Relaxed structures from a DFT study of a Mo vacancy near the interface of h-BN on monolayer MoS2

They can include metastable forms and reference structures, such as a clean host or a free molecule. Learned potentials proposed many of the starting structures, and made any amorphous part.

A periodic cell (B126Mo25N126S52, charge -2, net moment 2 μB), relaxed in r2SCAN+rVV10:
329
Lattice="11.4384 0 0 0 19.8119 0 0 0 16.3476" pbc="T T T"
S 9.793 0.701 1.52
S 6.705 1.475 1.523
S 3.631 2.264 1.528
S 0.553 2.98 1.528
S 8.895 3.717 1.523
S 5.835 4.544 1.527
S 2.741 5.339 1.54
S 11.083 5.967 1.531
S 8.083 6.813 1.53
S 5.015 7.612 1.536
S 1.989 8.412 1.535
S 7.198 9.911 1.486
S 4.153 10.678 1.518
S 1.051 11.404 1.525
S 9.378 12.185 1.49
S 6.323 12.941 1.527
S 3.227 13.695 1.522
S 0.135 14.447 1.529
S 8.493 15.219 1.518
S 5.408 15.974 1.523
S 2.323 16.728 1.524
S 10.683 17.485 1.522
S 7.598 18.25 1.523
S 4.512 19.017 1.524
S 1.435 19.766 1.522
S 10.556 8.85 2.056
Mo 8.032 0.206 3.08
Mo 4.947 0.979 3.08
Mo 1.875 1.721 3.08
Mo 10.225 2.463 3.08
Mo 7.137 3.24 3.08
Mo 4.07 4.047 3.08
Mo 0.981 4.76 3.08
Mo 9.373 5.472 3.08
Mo 6.318 6.315 3.079
Mo 3.246 7.126 3.08
Mo 8.391 8.631 3.08
Mo 5.459 9.413 3.08
Mo 2.418 10.16 3.079
Mo 10.701 11.026 3.08
Mo 7.649 11.665 3.079
Mo 4.57 12.445 3.08
Mo 1.475 13.187 3.079
Mo 9.8 13.951 3.079
Mo 6.742 14.719 3.079
Mo 3.652 15.468 3.079
Mo 0.567 16.223 3.079
Mo 8.924 16.987 3.08
Mo 5.838 17.749 3.079
Mo 2.756 18.502 3.08
Mo 11.116 19.255 3.08
S 10.555 8.85 4.103
S 9.793 0.701 4.639
S 6.705 1.475 4.637
S 3.631 2.264 4.631
S 0.553 2.98 4.632
S 8.896 3.717 4.637
S 5.835 4.544 4.632
S 2.741 5.339 4.62
S 11.083 5.966 4.629
S 8.083 6.813 4.629
S 5.016 7.611 4.624
S 1.99 8.411 4.624
S 4.153 10.678 4.641
S 1.05 11.404 4.634
S 6.323 12.941 4.632
S 3.227 13.695 4.637
S 0.135 14.447 4.63
S 8.493 15.219 4.641
S 5.408 15.974 4.636
S 2.323 16.728 4.635
S 10.683 17.485 4.637
S 7.598 18.25 4.636
S 4.512 19.017 4.635
S 1.435 19.766 4.637
S 7.198 9.911 4.673
S 9.379 12.185 4.669
B 0.092 1.259 7.933
N 1.455 1.729 7.943
N 10.441 2.202 7.939
B 5.812 4.561 7.945
N 5.54 9.749 7.945
B 5.812 11.163 7.939
N 4.723 12.108 7.947
B 0.093 14.466 7.948
N 11.258 19.654 7.943
B 4.994 0.314 8.026
N 8.806 0.314 7.984
B 2.544 0.786 7.97
N 6.356 0.785 8.024
N 3.906 1.257 7.993
B 9.079 1.73 7.956
B 6.628 2.201 7.977
B 4.177 2.674 7.962
N 7.99 2.673 7.965
B 1.726 3.147 7.951
N 5.539 3.144 7.962
N 3.088 3.617 7.957
B 10.715 3.619 7.957
N 0.638 4.089 7.976
B 8.264 4.089 7.96
N 9.626 4.561 7.982
B 3.36 5.034 7.962
N 7.175 5.032 7.959
B 0.91 5.505 8
N 4.722 5.504 7.954
N 2.271 5.976 8.003
B 9.9 5.976 8
B 7.448 6.447 7.967
N 11.26 6.448 8.038
B 4.994 6.92 7.956
N 8.809 6.918 8.003
B 2.543 7.391 8
N 6.358 7.39 7.961
B 0.095 7.86 8.014
N 3.905 7.862 7.982
N 1.454 8.334 8.036
B 9.08 8.332 7.982
B 6.629 8.805 7.955
N 10.442 8.805 7.975
B 4.177 9.276 7.958
N 7.992 9.276 7.976
B 1.727 9.747 7.995
N 3.088 10.221 7.974
B 10.715 10.22 7.98
N 0.637 10.692 7.995
B 8.263 10.691 7.961
N 9.625 11.163 7.975
B 3.36 11.634 7.953
N 7.174 11.636 7.95
B 0.91 12.106 7.962
N 2.271 12.579 7.96
B 9.897 12.579 7.959
B 7.446 13.051 7.963
N 11.258 13.05 7.955
B 4.995 13.523 7.972
N 8.807 13.523 7.97
B 2.545 13.994 7.964
N 6.357 13.996 7.991
N 3.906 14.467 7.995
N 1.455 14.938 7.963
B 9.079 14.938 7.977
B 6.629 15.41 8.024
N 10.441 15.41 7.961
B 4.179 15.881 8.026
N 7.99 15.882 8.022
B 1.728 16.353 7.977
N 3.089 16.824 8.024
B 10.714 16.825 7.963
N 0.638 17.296 7.965
B 8.262 17.297 8.021
N 9.623 17.768 7.988
B 3.362 18.239 8.025
B 0.91 18.711 7.959
N 2.272 19.182 7.989
B 9.896 19.183 7.966
B 7.445 19.655 8.022
N 5.54 16.353 8.062
B 5.812 17.768 8.065
N 7.173 18.24 8.059
N 4.722 18.711 8.063
N 4.995 0.314 11.254
B 8.808 0.314 11.254
N 2.544 0.786 11.254
B 6.357 0.786 11.254
N 0.093 1.257 11.254
B 3.906 1.258 11.254
B 1.455 1.73 11.254
N 9.08 1.729 11.254
N 6.629 2.201 11.254
B 10.442 2.201 11.254
N 4.178 2.672 11.254
B 7.991 2.673 11.254
N 1.727 3.144 11.254
B 5.54 3.144 11.254
B 3.089 3.616 11.254
N 10.714 3.616 11.254
B 0.638 4.088 11.254
N 8.263 4.088 11.253
N 5.812 4.559 11.254
B 9.625 4.559 11.253
N 3.361 5.031 11.254
B 7.174 5.031 11.253
N 0.91 5.502 11.253
B 4.723 5.503 11.253
B 2.272 5.974 11.253
N 9.897 5.974 11.253
N 7.446 6.446 11.253
B 11.259 6.446 11.253
N 4.995 6.918 11.253
B 8.808 6.917 11.253
N 2.544 7.389 11.253
B 6.356 7.389 11.253
N 0.093 7.861 11.253
B 3.905 7.861 11.253
B 1.455 8.332 11.253
N 9.08 8.333 11.253
N 6.629 8.805 11.253
B 10.442 8.804 11.253
N 4.178 9.276 11.253
B 7.991 9.276 11.253
N 1.727 9.748 11.253
B 5.54 9.747 11.253
B 3.089 10.219 11.253
N 10.714 10.22 11.253
B 0.638 10.691 11.253
N 8.263 10.691 11.253
N 5.812 11.163 11.253
B 9.625 11.163 11.253
N 3.361 11.635 11.253
B 7.174 11.634 11.253
N 0.91 12.107 11.253
B 4.723 12.106 11.253
B 2.272 12.578 11.253
N 9.898 12.578 11.253
N 7.447 13.05 11.253
B 11.259 13.05 11.253
N 4.995 13.522 11.253
B 8.808 13.521 11.253
N 2.544 13.993 11.253
B 6.357 13.993 11.253
N 0.093 14.465 11.253
B 3.906 14.465 11.253
B 1.455 14.937 11.253
N 9.081 14.937 11.253
N 6.63 15.408 11.253
B 10.442 15.408 11.253
N 4.178 15.88 11.253
B 7.991 15.88 11.253
N 1.727 16.352 11.253
B 5.54 16.352 11.253
B 3.089 16.824 11.253
N 10.714 16.824 11.253
B 0.638 17.296 11.253
N 8.264 17.295 11.253
N 5.812 17.767 11.253
B 9.625 17.767 11.253
N 3.361 18.239 11.253
B 7.174 18.239 11.253
N 0.91 18.711 11.253
B 4.723 18.711 11.253
B 2.272 19.183 11.254
N 9.898 19.182 11.254
N 7.447 19.654 11.254
B 11.259 19.654 11.254
N 5.539 16.353 14.444
B 5.811 17.768 14.442
N 7.172 18.24 14.448
N 4.722 18.711 14.444
B 4.994 0.314 14.481
N 8.805 0.314 14.523
B 2.543 0.786 14.537
N 6.355 0.785 14.483
N 3.905 1.257 14.514
B 6.628 2.201 14.53
B 4.177 2.673 14.546
N 7.989 2.673 14.542
N 5.539 3.144 14.546
N 0.637 4.089 14.531
B 8.264 4.089 14.547
N 9.625 4.56 14.525
B 3.359 5.034 14.545
N 7.174 5.032 14.548
B 0.909 5.505 14.507
N 2.271 5.976 14.504
B 9.899 5.975 14.507
B 7.447 6.447 14.54
N 11.259 6.447 14.469
N 8.809 6.918 14.504
B 2.542 7.391 14.507
N 6.357 7.39 14.546
B 0.095 7.86 14.493
N 3.905 7.862 14.524
N 1.453 8.334 14.472
B 9.079 8.332 14.524
N 10.442 8.805 14.532
B 4.176 9.276 14.549
N 7.991 9.276 14.531
B 1.726 9.746 14.513
N 3.087 10.22 14.532
B 10.714 10.22 14.527
N 0.636 10.691 14.513
B 8.262 10.691 14.545
N 9.624 11.163 14.532
B 0.909 12.106 14.545
N 2.271 12.579 14.547
B 9.896 12.578 14.548
B 7.445 13.051 14.543
B 4.995 13.523 14.534
N 8.807 13.523 14.537
B 2.544 13.994 14.542
N 6.356 13.996 14.516
N 3.906 14.467 14.512
N 1.455 14.938 14.544
B 9.078 14.938 14.53
B 6.628 15.41 14.482
N 10.441 15.41 14.545
B 4.178 15.881 14.48
N 7.989 15.882 14.485
B 1.727 16.352 14.529
N 3.089 16.824 14.482
B 10.713 16.825 14.544
N 0.637 17.296 14.542
B 8.261 17.297 14.485
N 9.623 17.768 14.519
B 3.361 18.239 14.482
B 0.91 18.711 14.548
N 2.272 19.182 14.518
B 9.895 19.183 14.541
B 7.444 19.655 14.485
B 0.092 1.259 14.574
N 1.454 1.729 14.565
B 9.079 1.73 14.551
N 10.441 2.202 14.569
B 1.726 3.147 14.556
N 3.088 3.617 14.55
B 10.714 3.619 14.55
B 5.811 4.561 14.562
N 4.722 5.504 14.553
B 4.994 6.92 14.551
B 6.628 8.804 14.552
N 5.539 9.748 14.561
B 5.811 11.163 14.568
B 3.36 11.634 14.554
N 7.174 11.636 14.556
N 4.722 12.108 14.559
N 11.258 13.05 14.551
B 0.092 14.465 14.558
N 11.258 19.654 14.565

A periodic cell (B126Mo25N126S52, charge -2, net moment 2 μB), relaxed in r2SCAN+rVV10:
329
Lattice="11.4384 0 0 0 19.8119 0 0 0 16.3476" pbc="T T T"
S 9.709 0.728 1.531
S 6.625 1.491 1.523
S 3.549 2.261 1.532
S 0.471 2.994 1.492
S 8.841 3.754 1.492
S 5.779 4.55 1.532
S 2.703 5.326 1.53
S 7.997 6.863 1.53
S 4.942 7.611 1.522
S 1.901 8.364 1.535
S 10.084 9.184 1.531
S 7.051 9.935 1.518
S 4.006 10.672 1.524
S 0.903 11.377 1.534
S 9.252 12.202 1.524
S 6.179 12.959 1.517
S 3.093 13.693 1.524
S 0.022 14.447 1.525
S 8.375 15.228 1.521
S 5.29 15.983 1.523
S 2.214 16.734 1.524
S 10.581 17.493 1.523
S 7.498 18.262 1.523
S 4.417 19.024 1.524
S 1.343 19.772 1.521
S 11.15 6.449 2.057
Mo 7.941 0.221 3.08
Mo 4.865 0.985 3.08
Mo 1.778 1.73 3.08
Mo 10.16 2.511 3.08
Mo 7.089 3.255 3.08
Mo 4.016 4.042 3.08
Mo 0.983 4.68 3.08
Mo 9.202 5.477 3.08
Mo 6.242 6.34 3.08
Mo 3.195 7.121 3.08
Mo 8.374 8.693 3.08
Mo 5.325 9.407 3.08
Mo 2.266 10.133 3.079
Mo 10.557 10.922 3.079
Mo 7.49 11.702 3.079
Mo 4.434 12.449 3.079
Mo 1.34 13.175 3.079
Mo 9.692 13.971 3.079
Mo 6.616 14.726 3.079
Mo 3.533 15.47 3.079
Mo 0.459 16.225 3.079
Mo 8.817 16.997 3.08
Mo 5.736 17.757 3.079
Mo 2.659 18.509 3.08
Mo 11.027 19.265 3.08
S 11.15 6.449 4.102
S 9.709 0.728 4.628
S 6.625 1.49 4.636
S 3.549 2.261 4.628
S 5.779 4.55 4.628
S 2.703 5.326 4.629
S 7.997 6.863 4.629
S 4.942 7.612 4.637
S 1.901 8.364 4.624
S 10.084 9.184 4.628
S 7.051 9.935 4.641
S 4.006 10.672 4.635
S 0.903 11.377 4.625
S 9.252 12.202 4.635
S 6.179 12.959 4.642
S 3.093 13.693 4.636
S 0.022 14.447 4.634
S 8.375 15.228 4.638
S 5.29 15.983 4.636
S 2.214 16.734 4.635
S 10.581 17.493 4.636
S 7.498 18.262 4.636
S 4.417 19.024 4.635
S 1.343 19.772 4.638
S 0.471 2.994 4.667
S 8.841 3.754 4.667
B 0.123 1.254 7.939
N 1.485 1.725 7.943
N 10.471 2.197 7.948
B 1.757 3.142 7.948
B 5.842 4.557 7.946
B 6.66 8.802 7.95
N 5.569 9.745 7.944
B 5.842 11.16 7.934
N 7.204 11.632 7.939
N 4.753 12.104 7.946
B 0.123 14.461 7.948
B 5.025 0.309 8.024
N 8.836 0.31 8
B 2.575 0.782 7.965
N 6.386 0.781 8.03
N 3.936 1.253 7.989
B 9.109 1.726 7.967
B 6.658 2.197 7.982
B 4.208 2.669 7.962
N 8.02 2.668 7.973
N 5.569 3.14 7.964
N 3.119 3.613 7.957
B 10.745 3.614 7.952
N 0.668 4.085 7.963
B 8.293 4.085 7.955
N 9.656 4.557 7.965
B 3.391 5.03 7.964
N 7.205 5.028 7.952
B 0.942 5.501 7.974
N 4.752 5.5 7.959
N 2.302 5.973 7.999
B 9.927 5.973 7.972
B 7.477 6.444 7.958
N 11.29 6.444 7.97
B 5.024 6.917 7.96
N 8.839 6.915 7.991
B 2.573 7.389 8.004
N 6.387 7.386 7.96
B 0.124 7.861 8.015
N 3.935 7.859 7.991
N 1.484 8.33 8.046
B 9.112 8.331 7.992
N 10.472 8.801 8.037
B 4.207 9.273 7.967
N 8.022 9.273 7.972
B 1.756 9.744 8.012
N 3.118 10.217 7.99
B 10.744 10.215 8.005
N 0.667 10.687 8.014
B 8.294 10.687 7.955
N 9.655 11.16 7.984
B 3.39 11.63 7.958
B 0.939 12.101 7.97
N 2.301 12.575 7.962
B 9.927 12.574 7.961
B 7.476 13.047 7.957
N 11.289 13.046 7.96
B 5.026 13.518 7.966
N 8.838 13.52 7.966
B 2.574 13.989 7.958
N 6.387 13.992 7.986
N 3.937 14.463 7.984
N 1.485 14.934 7.955
B 9.109 14.934 7.981
B 6.659 15.406 8.023
N 10.471 15.406 7.966
B 4.209 15.877 8.014
N 8.02 15.878 8.029
B 1.758 16.348 7.967
N 3.12 16.82 8.009
B 10.743 16.82 7.969
N 0.668 17.292 7.962
B 8.292 17.293 8.033
N 9.653 17.764 8.002
B 3.392 18.235 8.013
B 0.94 18.707 7.957
N 2.302 19.178 7.98
B 9.926 19.179 7.979
B 7.475 19.65 8.033
N 11.288 19.65 7.95
N 5.57 16.349 8.056
B 5.842 17.764 8.063
N 7.203 18.236 8.069
N 4.753 18.706 8.056
N 5.025 0.312 11.254
B 8.838 0.312 11.254
N 2.574 0.783 11.254
B 6.387 0.784 11.254
N 0.123 1.255 11.254
B 3.936 1.255 11.254
B 1.485 1.727 11.254
N 9.111 1.727 11.254
N 6.659 2.199 11.254
B 10.472 2.199 11.254
N 4.208 2.67 11.254
B 8.021 2.671 11.254
N 1.757 3.142 11.254
B 5.57 3.142 11.254
B 3.119 3.614 11.254
N 10.744 3.614 11.254
B 0.668 4.086 11.254
N 8.293 4.085 11.253
N 5.842 4.557 11.254
B 9.655 4.558 11.253
N 3.391 5.028 11.254
B 7.204 5.029 11.253
N 0.94 5.5 11.253
B 4.753 5.501 11.253
B 2.302 5.973 11.253
N 9.927 5.972 11.253
N 7.476 6.444 11.253
B 11.289 6.444 11.253
N 5.025 6.915 11.253
B 8.838 6.916 11.253
N 2.574 7.387 11.253
B 6.386 7.387 11.253
N 0.123 7.859 11.253
B 3.936 7.859 11.253
B 1.485 8.331 11.253
N 9.11 8.331 11.253
N 6.659 8.802 11.253
B 10.472 8.802 11.253
N 4.208 9.274 11.253
B 8.021 9.274 11.253
N 1.757 9.746 11.253
B 5.569 9.745 11.253
B 3.118 10.217 11.253
N 10.744 10.217 11.253
B 0.667 10.689 11.253
N 8.293 10.689 11.253
N 5.842 11.161 11.253
B 9.655 11.16 11.253
N 3.391 11.633 11.253
B 7.204 11.632 11.253
N 0.94 12.104 11.253
B 4.753 12.104 11.253
B 2.302 12.575 11.253
N 9.927 12.576 11.253
N 7.476 13.047 11.253
B 11.289 13.047 11.253
N 5.025 13.519 11.253
B 8.838 13.519 11.253
N 2.574 13.991 11.253
B 6.387 13.991 11.253
N 0.123 14.463 11.253
B 3.936 14.462 11.253
B 1.485 14.934 11.253
N 9.111 14.934 11.253
N 6.659 15.406 11.253
B 10.472 15.406 11.253
N 4.208 15.878 11.253
B 8.021 15.878 11.253
N 1.757 16.35 11.253
B 5.57 16.349 11.253
B 3.119 16.821 11.253
N 10.745 16.821 11.253
B 0.668 17.293 11.253
N 8.294 17.293 11.253
N 5.842 17.765 11.253
B 9.655 17.765 11.253
N 3.391 18.237 11.253
B 7.204 18.237 11.253
N 0.94 18.708 11.253
B 4.753 18.708 11.253
B 2.302 19.18 11.254
N 9.928 19.18 11.254
N 7.477 19.652 11.254
B 11.289 19.652 11.254
B 5.841 17.763 14.443
N 7.202 18.236 14.438
B 5.024 0.309 14.483
N 8.835 0.31 14.507
B 2.574 0.781 14.542
N 6.385 0.781 14.477
N 3.935 1.252 14.518
B 9.108 1.725 14.54
B 6.657 2.197 14.525
B 4.207 2.669 14.545
N 8.019 2.668 14.534
N 5.569 3.14 14.543
N 0.667 4.085 14.545
N 9.655 4.556 14.542
B 3.39 5.03 14.543
B 0.941 5.501 14.533
N 4.752 5.5 14.548
N 2.301 5.973 14.508
B 9.926 5.973 14.535
B 7.476 6.444 14.548
N 11.289 6.444 14.537
B 5.024 6.917 14.547
N 8.838 6.915 14.516
B 2.572 7.389 14.502
N 6.387 7.386 14.547
B 0.123 7.861 14.491
N 3.934 7.859 14.516
N 1.483 8.33 14.46
B 9.111 8.331 14.515
N 10.472 8.801 14.47
B 4.206 9.273 14.539
N 8.021 9.273 14.535
B 1.755 9.744 14.494
N 3.117 10.216 14.516
B 10.743 10.215 14.501
N 0.666 10.687 14.493
N 9.655 11.159 14.523
B 3.39 11.63 14.548
B 0.939 12.101 14.537
N 2.3 12.575 14.544
B 9.926 12.573 14.546
B 7.476 13.047 14.55
N 11.288 13.046 14.547
B 5.025 13.518 14.541
N 8.837 13.52 14.54
B 2.574 13.989 14.549
N 6.387 13.992 14.521
N 3.936 14.463 14.523
B 9.109 14.934 14.526
B 6.659 15.406 14.483
N 10.471 15.406 14.54
B 4.208 15.877 14.492
N 8.02 15.878 14.478
B 1.757 16.348 14.539
N 5.569 16.349 14.45
N 3.119 16.82 14.497
B 10.743 16.82 14.538
N 0.667 17.292 14.545
B 8.291 17.292 14.474
N 9.653 17.764 14.505
B 3.391 18.235 14.493
B 0.939 18.707 14.55
N 4.752 18.706 14.451
N 2.302 19.178 14.527
B 9.925 19.179 14.528
B 7.474 19.65 14.474
B 0.122 1.254 14.568
N 1.484 1.725 14.564
N 10.471 2.197 14.56
B 1.757 3.142 14.559
N 3.118 3.613 14.55
B 10.744 3.613 14.555
B 8.292 4.085 14.552
B 5.841 4.557 14.561
N 7.204 5.028 14.555
B 6.659 8.802 14.557
N 5.569 9.745 14.562
B 8.294 10.687 14.551
B 5.842 11.159 14.573
N 7.204 11.632 14.568
N 4.752 12.104 14.561
B 0.122 14.461 14.558
N 1.484 14.934 14.551
N 11.287 19.65 14.557

A periodic cell (B126Mo25N126S52, charge +2, net moment 2 μB), relaxed in HSE06+D3(BJ):
329
Lattice="11.4384 0 0 0 19.8119 0 0 0 16.3476" pbc="T T T"
S 4.732 0.1 1.543
S 1.657 0.85 1.543
S 10.006 1.606 1.542
S 6.922 2.378 1.543
S 3.856 3.148 1.542
S 0.767 3.868 1.538
S 9.115 4.633 1.538
S 6.046 5.433 1.541
S 5.205 8.486 1.535
S 7.36 10.796 1.536
S 4.314 11.548 1.538
S 9.548 13.092 1.537
S 6.486 13.842 1.542
S 3.403 14.59 1.542
S 0.334 15.349 1.541
S 8.692 16.122 1.542
S 5.61 16.877 1.543
S 2.533 17.629 1.543
S 10.894 18.387 1.542
S 7.809 19.154 1.543
S 2.959 6.211 1.553
S 11.326 6.925 1.599
S 8.28 7.724 1.554
S 2.12 9.255 1.589
S 10.434 10.036 1.589
S 1.202 12.28 1.553
Mo 11.333 0.347 3.079
Mo 8.247 1.113 3.079
Mo 5.167 1.877 3.079
Mo 2.101 2.626 3.079
Mo 10.444 3.379 3.079
Mo 7.355 4.157 3.079
Mo 4.287 4.931 3.079
Mo 1.189 5.631 3.079
Mo 9.572 6.387 3.079
Mo 6.508 7.207 3.079
Mo 3.458 8.005 3.078
Mo 8.673 9.546 3.079
Mo 5.617 10.267 3.079
Mo 2.579 11.027 3.078
Mo 10.839 11.819 3.078
Mo 7.8 12.57 3.079
Mo 4.73 13.328 3.079
Mo 1.646 14.072 3.079
Mo 10.012 14.855 3.079
Mo 6.932 15.611 3.079
Mo 3.851 16.363 3.079
Mo 0.774 17.12 3.079
Mo 9.133 17.89 3.079
Mo 6.051 18.648 3.079
Mo 2.975 19.401 3.079
S 4.732 0.1 4.616
S 1.657 0.85 4.616
S 10.006 1.606 4.617
S 6.922 2.378 4.615
S 3.856 3.149 4.617
S 0.767 3.869 4.621
S 9.115 4.633 4.621
S 6.046 5.434 4.617
S 2.959 6.212 4.604
S 11.326 6.925 4.56
S 8.279 7.724 4.604
S 5.205 8.486 4.622
S 2.118 9.255 4.566
S 10.432 10.036 4.569
S 7.36 10.796 4.622
S 4.314 11.548 4.619
S 1.202 12.28 4.604
S 9.548 13.092 4.621
S 6.486 13.841 4.616
S 3.403 14.59 4.616
S 0.334 15.349 4.617
S 8.692 16.122 4.616
S 5.61 16.876 4.615
S 2.533 17.628 4.616
S 10.894 18.387 4.616
S 7.809 19.153 4.616
B 4.935 0.041 7.891
N 8.749 0.042 7.909
B 2.484 0.514 7.923
N 6.298 0.513 7.884
N 3.845 0.985 7.903
B 9.022 1.456 7.94
B 6.57 1.927 7.9
B 4.118 2.4 7.912
N 7.932 2.399 7.922
N 5.48 2.871 7.889
N 3.028 3.343 7.934
B 8.204 3.813 7.926
B 5.752 4.285 7.886
N 9.566 4.286 7.948
B 3.3 4.757 7.913
N 7.115 4.757 7.885
B 0.85 5.228 7.939
N 4.662 5.229 7.873
N 2.211 5.701 7.91
B 9.836 5.699 7.918
B 7.386 6.172 7.878
N 11.199 6.172 7.903
B 4.935 6.644 7.867
N 8.748 6.644 7.881
B 2.483 7.116 7.883
N 6.297 7.117 7.854
B 0.033 7.588 7.88
N 3.845 7.588 7.861
N 1.394 8.06 7.868
B 9.02 8.06 7.875
B 6.569 8.532 7.88
N 10.382 8.531 7.862
B 4.119 9.004 7.882
N 7.931 9.004 7.875
B 1.667 9.475 7.868
N 5.48 9.477 7.895
N 3.03 9.948 7.876
B 10.655 9.947 7.863
N 0.578 10.419 7.858
B 8.202 10.42 7.901
B 5.752 10.892 7.942
N 9.564 10.892 7.871
B 3.302 11.364 7.92
N 7.114 11.363 7.942
B 0.851 11.835 7.88
N 2.213 12.306 7.905
B 9.836 12.308 7.892
N 11.199 12.778 7.871
N 8.747 13.25 7.925
B 2.485 13.722 7.924
B 0.033 14.194 7.881
N 1.396 14.664 7.887
B 9.019 14.666 7.916
N 10.381 15.136 7.875
B 4.119 15.608 7.943
N 7.93 15.607 7.928
B 1.668 16.08 7.889
N 5.48 16.078 7.945
N 3.03 16.55 7.903
B 10.655 16.552 7.877
N 0.578 17.023 7.867
B 8.203 17.023 7.905
B 5.752 17.494 7.913
N 9.565 17.495 7.88
B 3.301 17.966 7.898
N 7.114 17.966 7.896
B 0.851 18.439 7.896
N 4.663 18.438 7.891
N 2.212 18.911 7.896
B 9.838 18.91 7.904
B 7.387 19.381 7.896
N 11.2 19.383 7.914
B 0.034 0.985 7.957
N 1.395 1.457 7.958
N 10.383 1.928 7.971
B 1.667 2.871 7.967
B 10.655 3.342 7.976
N 0.577 3.815 7.975
N 4.663 11.834 7.958
B 7.385 12.779 7.961
B 4.936 13.25 7.98
N 6.297 13.721 7.986
N 3.846 14.192 7.959
B 6.569 15.136 7.963
N 4.935 0.041 11.253
B 8.748 0.041 11.253
N 2.484 0.513 11.253
B 6.296 0.513 11.253
N 0.033 0.985 11.253
B 3.846 0.984 11.253
B 1.394 1.456 11.253
N 9.02 1.456 11.253
N 6.569 1.928 11.253
B 10.382 1.928 11.253
N 4.118 2.4 11.253
B 7.931 2.399 11.253
N 1.667 2.872 11.253
B 5.479 2.871 11.253
B 3.029 3.343 11.253
N 10.654 3.343 11.253
B 0.577 3.815 11.253
N 8.203 3.815 11.253
N 5.752 4.287 11.253
B 9.565 4.286 11.253
N 3.301 4.759 11.253
B 7.114 4.758 11.253
N 0.85 5.231 11.253
B 4.663 5.23 11.253
B 2.212 5.702 11.253
N 9.837 5.702 11.253
N 7.386 6.174 11.253
B 11.199 6.173 11.253
N 4.935 6.646 11.253
B 8.748 6.645 11.253
N 2.484 7.117 11.253
B 6.297 7.117 11.253
N 0.033 7.589 11.253
B 3.846 7.589 11.253
B 1.395 8.061 11.253
N 9.02 8.061 11.253
N 6.569 8.532 11.253
B 10.382 8.532 11.253
N 4.118 9.004 11.253
B 7.931 9.004 11.253
N 1.667 9.476 11.253
B 5.48 9.476 11.253
B 3.029 9.948 11.253
N 10.654 9.947 11.253
B 0.578 10.419 11.253
N 8.203 10.419 11.253
N 5.752 10.891 11.253
B 9.565 10.891 11.253
N 3.301 11.362 11.253
B 7.114 11.363 11.253
N 0.85 11.834 11.253
B 4.663 11.835 11.253
B 2.211 12.306 11.253
N 9.837 12.306 11.253
N 7.386 12.777 11.253
B 11.199 12.778 11.253
N 4.935 13.249 11.253
B 8.748 13.25 11.253
N 2.484 13.721 11.253
B 6.297 13.722 11.253
N 0.033 14.193 11.253
B 3.845 14.193 11.253
B 1.394 14.665 11.253
N 9.02 14.665 11.253
N 6.569 15.136 11.253
B 10.382 15.136 11.253
N 4.118 15.608 11.253
B 7.931 15.608 11.253
N 1.667 16.079 11.253
B 5.479 16.08 11.253
B 3.028 16.552 11.253
N 10.654 16.551 11.253
B 0.577 17.023 11.253
N 8.203 17.023 11.253
N 5.752 17.495 11.253
B 9.565 17.495 11.253
N 3.301 17.966 11.253
B 7.113 17.966 11.253
N 0.85 18.438 11.253
B 4.663 18.438 11.253
B 2.211 18.91 11.253
N 9.837 18.91 11.253
N 7.386 19.382 11.253
B 11.199 19.381 11.253
N 1.394 1.457 14.548
N 10.382 1.928 14.536
B 1.666 2.871 14.54
B 10.654 3.342 14.53
N 0.577 3.815 14.531
N 4.663 11.834 14.547
B 7.385 12.779 14.544
B 4.935 13.25 14.525
N 6.296 13.721 14.52
N 3.846 14.192 14.546
B 6.568 15.136 14.544
B 4.935 0.041 14.616
N 8.749 0.042 14.598
B 2.483 0.514 14.583
N 6.297 0.513 14.623
B 0.033 0.985 14.55
N 3.845 0.985 14.604
B 9.021 1.456 14.567
B 6.569 1.927 14.607
B 4.117 2.399 14.594
N 7.932 2.399 14.585
N 5.479 2.871 14.617
N 3.027 3.343 14.572
B 8.203 3.813 14.58
B 5.752 4.285 14.62
N 9.565 4.286 14.559
B 3.3 4.757 14.593
N 7.114 4.757 14.621
B 0.85 5.228 14.567
N 4.661 5.229 14.633
N 2.21 5.701 14.595
B 9.836 5.699 14.588
B 7.386 6.172 14.628
N 11.198 6.172 14.603
B 4.934 6.644 14.639
N 8.748 6.644 14.624
B 2.483 7.116 14.622
B 0.032 7.588 14.625
N 3.845 7.588 14.645
N 1.394 8.059 14.637
B 9.02 8.059 14.63
B 6.569 8.532 14.625
N 10.381 8.531 14.643
B 4.118 9.004 14.623
N 7.93 9.004 14.63
B 1.666 9.475 14.637
N 5.48 9.476 14.61
N 3.029 9.948 14.628
B 10.654 9.947 14.642
N 0.577 10.419 14.646
B 8.201 10.42 14.604
B 5.752 10.892 14.563
N 9.563 10.891 14.635
B 3.302 11.363 14.585
N 7.113 11.363 14.563
B 0.85 11.835 14.625
N 2.212 12.306 14.6
B 9.836 12.308 14.613
N 11.198 12.778 14.634
N 8.746 13.25 14.581
B 2.485 13.722 14.581
B 0.033 14.194 14.625
N 1.395 14.664 14.619
B 9.019 14.666 14.59
N 10.381 15.136 14.631
B 4.118 15.607 14.563
N 7.929 15.607 14.578
B 1.667 16.08 14.617
N 5.479 16.078 14.561
N 3.029 16.55 14.604
B 10.654 16.552 14.63
N 0.578 17.023 14.639
B 8.202 17.023 14.602
B 5.752 17.494 14.594
N 9.564 17.495 14.626
B 3.301 17.966 14.608
N 7.113 17.966 14.611
B 0.85 18.439 14.611
N 4.662 18.438 14.616
N 2.212 18.91 14.611
B 9.838 18.91 14.602
B 7.387 19.381 14.611
N 11.199 19.383 14.593
N 6.296 7.117 14.651
